Relaxed point defects in Gd3Co (Pnma)

Each is one defect in a periodic cell, named by the atoms that it adds and removes. Nearby atoms may have rearranged, and its site needn't be the most stable one. Unless it was free, the lattice is the bulk crystal's, which may come from another functional.

One interstitial H atom (Co4Gd12H, net moment 0.5 μB), relaxed in r2SCAN with the lattice free:
17
Lattice="-0.0218 -0.1575 6.3203 7.0003 0 -0.0242 -0.0001 9.8257 -0.2364" pbc="T T T"
Co 4.332 7.163 0.087
Gd 0.277 2.472 0.835
Gd 2.304 9.051 0.894
Gd 2.256 5.547 0.997
Gd 5.764 9.144 1.787
Gd 5.838 5.612 1.894
H 0.685 4.328 1.961
Gd 3.775 2.396 2.192
Co 0.802 7.574 2.683
Co 6.142 2.083 3.43
Gd 3.216 7.253 3.858
Gd 1.133 4.036 4.131
Gd 1.22 0.508 4.27
Gd 4.681 4.136 5.064
Gd 4.673 0.598 5.173
Gd 6.72 7.24 5.24
Co 2.678 2.464 5.931
